Relaxed surfaces of FeCr2P3 (P21/c)

Miller indices refer to the conventional cell with roughly a = 6.2 Å, b = 5.9 Å, c = 8.3 Å, beta = 97.7°. A slab's termination, or an adsorbate's site, needn't be the most stable one. Unless it was free, the lattice is the bulk crystal's, which may come from another functional.

A (11-1) slab (24 Cr, 12 Fe and 36 P atoms, net moment 73.6 μB), relaxed in r2SCAN:
72
Lattice="8.566 0 0 3.659 8.9858 0 0 0 25.1925" pbc="T T F"
P 3.822 1.134 7.17
P 5.09 3.985 7.156
P 6.261 7.074 7.165
P 8.24 2.79 7.59
P 9.45 5.766 7.72
P 10.622 8.759 7.672
Cr 7.195 5.012 7.772
Cr 8.376 7.89 7.802
Fe 5.912 1.933 7.883
Cr 3.003 4.915 7.874
Cr 4.161 7.818 7.885
Fe 1.744 1.962 8.019
Cr 8.023 1.151 9.343
Cr 9.209 4.01 9.408
Fe 10.459 7.109 9.406
P 1.568 0.195 9.527
Cr 3.749 1.104 9.466
Cr 5.009 4.056 9.499
Fe 6.21 7.068 9.487
P 2.8 3.233 9.612
P 4.051 6.216 9.587
P 7.092 4.974 10.13
P 8.317 7.942 10.109
P 5.918 1.954 10.181
P 8.334 2.701 11.115
P 9.591 5.685 11.093
P 10.764 8.713 11.065
P 2.869 1.46 11.71
P 4.077 4.445 11.685
P 5.323 7.436 11.658
Cr 4.999 0.547 11.834
Cr 0.69 0.564 11.784
Fe 1.892 3.603 11.807
Fe 6.218 3.58 11.826
Cr 3.119 6.614 11.763
Cr 7.445 6.592 11.795
Cr 3.931 2.793 13.359
Cr 8.24 2.776 13.408
Cr 5.144 5.733 13.397
Cr 9.47 5.711 13.43
Fe 6.372 8.745 13.367
Fe 10.697 8.723 13.385
P 6.061 1.879 13.483
P 7.266 4.89 13.534
P 8.512 7.88 13.508
P 0.597 0.638 14.078
P 1.826 3.612 14.128
P 2.999 6.641 14.099
P 3.012 1.386 15.011
P 4.272 4.383 15.084
P 5.498 7.351 15.063
P 6.13 0.107 15.581
P 8.538 6.11 15.606
Cr 5.182 2.235 15.726
P 7.363 3.145 15.665
Fe 6.379 5.257 15.706
Cr 7.581 8.27 15.693
Cr 0.907 2.188 15.85
Fe 2.131 5.217 15.787
Cr 11.947 8.316 15.785
Fe 7.186 1.377 17.173
Fe 3.018 1.407 17.31
Cr 8.429 4.507 17.308
Cr 9.586 7.411 17.318
Cr 4.214 4.436 17.39
Cr 5.395 7.313 17.42
P 1.967 3.566 17.52
P 3.139 6.559 17.472
P 0.69 0.55 17.603
P 5.108 2.206 18.022
P 6.328 5.252 18.027
P 7.5 8.34 18.037

A (100) slab (16 Cr, 8 Fe and 24 P atoms, net moment 50.7 μB), relaxed in r2SCAN:
48
Lattice="5.9269 0 0 0 8.3484 0 0 0 26.0367" pbc="T T F"
P 2.462 0.458 7.066
P 0.501 4.632 7.066
Cr 1.76 2.627 7.396
Cr 1.203 6.801 7.396
Fe 4.044 1.399 8.474
P 3.5 3.697 8.482
Fe 4.846 5.573 8.474
P 5.39 7.871 8.482
P 0.347 2.114 9.128
P 2.616 6.288 9.128
Cr 1.715 0.248 9.385
Cr 1.249 4.423 9.385
Cr 4.705 3.105 10.471
Cr 4.185 7.279 10.471
P 3.347 1.228 10.694
P 5.543 5.402 10.694
P 2.519 3.785 11.264
P 0.444 7.959 11.264
Fe 1.15 1.869 11.46
Fe 1.813 6.044 11.46
Cr 4.729 0.672 12.532
Cr 4.161 4.847 12.532
P 5.487 2.905 12.76
P 3.403 7.079 12.76
P 2.524 1.269 13.277
P 0.44 5.443 13.277
Cr 1.766 3.502 13.504
Cr 1.198 7.676 13.504
Fe 4.114 2.305 14.576
Fe 4.777 6.479 14.576
P 5.483 0.389 14.773
P 3.408 4.563 14.773
P 0.384 2.946 15.343
P 2.579 7.12 15.343
Cr 1.742 1.069 15.566
Cr 1.222 5.243 15.566
Cr 4.678 3.926 16.652
Cr 4.212 8.1 16.652
P 3.311 2.06 16.909
P 5.58 6.234 16.909
P 0.537 0.477 17.554
Fe 1.08 2.775 17.563
P 2.427 4.651 17.554
Fe 1.883 6.949 17.563
Cr 4.724 1.547 18.641
Cr 4.167 5.721 18.641
P 5.425 3.717 18.971
P 3.465 7.891 18.971

A (112) slab (32 Cr, 16 Fe and 48 P atoms, net moment 98.9 μB), relaxed in r2SCAN:
96
Lattice="8.566 0 0 -1.1705 12.4705 0 0 0 24.657" pbc="T T F"
P 4.51 1.374 7.136
P 1.22 5.686 7.092
P 6.56 9.658 7.118
P 0.312 12.293 7.069
P 6.686 4.044 7.157
P 3.457 8.184 7.18
Fe 2.417 1.775 8.025
Cr 7.701 6.028 7.975
Cr 3.358 6.055 8.018
Cr 0.15 10.13 7.957
Cr 4.475 10.1 7.987
Fe 6.596 1.924 8.098
Cr 0.291 3.639 8.115
Cr 4.621 3.475 8.162
Cr 6.732 11.867 8.166
Cr 2.328 11.973 8.203
Fe 1.359 7.665 8.333
Fe 5.551 7.79 8.313
P 5.522 5.581 8.839
P 4.573 12.306 8.837
P 0.168 1.462 8.857
P 2.49 3.936 8.887
P 7.767 8.153 8.868
P 2.251 9.715 8.865
P 2.695 0.743 10.027
P 5.663 2.501 10.027
P 8.011 4.932 9.997
P 2.436 6.547 10.048
P 4.771 9.098 10.032
P -0.791 10.729 9.991
Cr 3.53 2.823 10.781
Cr 7.847 2.792 10.798
Cr 0.307 6.935 10.772
Cr 4.628 6.895 10.755
Fe 1.378 11.088 10.801
Fe 5.648 11.109 10.776
Cr 0.54 0.378 11
Cr 4.84 0.402 10.997
Fe 1.532 4.561 11.046
Cr 2.608 8.739 11.037
Cr 6.869 8.764 11.042
Fe 5.839 4.56 11.067
P 6.985 0.772 11.842
P 1.431 2.405 11.833
P 3.694 4.968 11.816
P 6.72 6.57 11.812
P 0.491 9.122 11.806
P 3.515 10.734 11.81
P 3.881 1.737 12.847
P 0.676 5.901 12.845
P 3.701 7.503 12.841
P 5.964 10.066 12.824
P 0.411 11.699 12.815
P 6.905 3.349 12.851
Cr 0.527 3.707 13.615
Cr 4.787 3.731 13.62
Fe 1.556 7.911 13.59
Fe 5.864 7.91 13.611
Cr 2.555 12.069 13.66
Cr 6.856 12.092 13.657
Fe 1.747 1.361 13.881
Fe 6.018 1.383 13.856
Cr 7.088 5.535 13.885
Cr 2.767 5.576 13.902
Cr 3.865 9.647 13.876
Cr -0.451 9.679 13.859
P 2.625 3.373 14.625
P 4.959 5.923 14.609
P 1.732 9.969 14.63
P 4.7 11.727 14.63
P 8.186 1.741 14.666
P -0.615 7.538 14.66
P 2.822 0.164 15.82
P 5.144 2.755 15.792
P -0.372 4.317 15.789
P 1.873 6.889 15.818
P 4.905 8.535 15.77
P 7.227 11.008 15.8
Fe 1.845 4.681 16.344
Fe 6.036 4.805 16.324
Cr 5.068 0.497 16.454
Cr 0.663 0.603 16.491
Cr 7.104 8.831 16.542
Cr 2.774 8.995 16.495
Cr 4.037 6.415 16.639
Fe 0.799 10.546 16.559
Fe 4.978 10.695 16.632
Cr 7.245 2.341 16.7
Cr 2.92 2.371 16.67
Cr -0.305 6.442 16.682
P 0.835 2.812 17.539
P 3.939 4.286 17.477
P 0.71 8.426 17.5
P 2.885 11.096 17.521
P 7.084 0.177 17.588
P 6.175 6.784 17.565

A (102) slab (32 Cr, 16 Fe and 48 P atoms, net moment 101.2 μB), relaxed in r2SCAN:
96
Lattice="5.9269 0 0 0 15.8213 0 0 0 25.649" pbc="T T F"
P 5.555 1.515 6.993
P 3.39 4.162 7.006
P 5.61 6.907 7.025
P 3.335 9.426 6.993
P 5.5 12.073 7.006
P 3.281 14.817 7.025
Cr 1.792 2.533 7.246
Cr 1.295 5.259 7.212
Cr 1.171 10.444 7.246
Cr 1.668 13.17 7.212
Fe 1.753 7.881 7.375
Fe 1.21 15.791 7.375
Cr 4.727 0.061 8.678
Fe 4.204 2.622 8.667
P 0.424 3.678 8.727
Cr 4.687 5.274 8.668
Cr 4.164 7.972 8.678
Fe 4.686 10.533 8.667
P 2.539 11.589 8.727
Cr 4.203 13.185 8.668
P 2.567 1 8.811
P 2.537 6.329 8.812
P 0.396 8.911 8.811
P 0.426 14.24 8.812
P 5.472 1.587 10.37
Cr 1.751 2.647 10.398
P 3.406 4.235 10.376
Fe 1.2 5.263 10.398
P 5.486 6.887 10.369
P 3.418 9.498 10.37
Cr 1.213 10.558 10.398
P 5.484 12.146 10.376
Fe 1.763 13.174 10.398
P 3.404 14.797 10.369
Cr 1.766 7.868 10.454
Cr 1.198 15.779 10.454
Fe 4.761 0.007 12.005
P 2.557 1.033 12.026
Cr 4.178 2.638 12.035
P 0.444 3.68 12.033
Cr 4.741 5.313 11.988
P 2.538 6.254 12.01
Fe 4.129 7.917 12.005
P 0.407 8.944 12.026
Cr 4.712 10.549 12.035
P 2.519 11.59 12.033
Cr 4.149 13.224 11.988
P 0.426 14.164 12.01
P 5.52 1.599 13.623
Fe 1.798 2.626 13.644
P 3.389 4.29 13.639
P 5.483 6.863 13.616
Cr 1.749 7.905 13.614
P 3.37 9.51 13.623
Fe 1.166 10.537 13.644
P 5.501 12.2 13.639
P 3.408 14.774 13.616
Cr 1.214 15.816 13.614
Cr 1.186 5.23 13.661
Cr 1.777 13.141 13.661
Cr 4.161 2.675 15.195
Cr 4.729 10.586 15.195
P 2.509 1.046 15.279
P 0.441 3.656 15.28
Fe 4.726 5.28 15.251
P 2.52 6.308 15.273
Cr 4.176 7.896 15.251
P 0.455 8.956 15.279
P 2.523 11.567 15.28
Fe 4.164 13.191 15.251
P 0.443 14.219 15.273
Cr 4.714 15.807 15.251
P 5.531 1.632 16.838
P 3.39 4.214 16.837
P 3.359 9.543 16.838
P 5.501 12.125 16.837
P 5.503 6.865 16.922
P 3.388 14.775 16.922
Fe 1.241 0.011 16.982
Cr 1.763 2.571 16.971
Cr 1.24 5.269 16.981
Fe 1.723 7.921 16.982
Cr 1.2 10.482 16.971
Cr 1.724 13.18 16.981
Fe 4.174 2.662 18.274
Fe 4.717 10.573 18.274
Cr 4.756 0.099 18.403
Cr 4.632 5.284 18.437
Cr 4.135 8.01 18.403
Cr 4.259 13.195 18.437
P 0.317 3.636 18.624
P 2.537 6.381 18.643
P 2.646 11.547 18.624
P 0.427 14.291 18.643
P 2.592 1.117 18.656
P 0.372 9.028 18.656
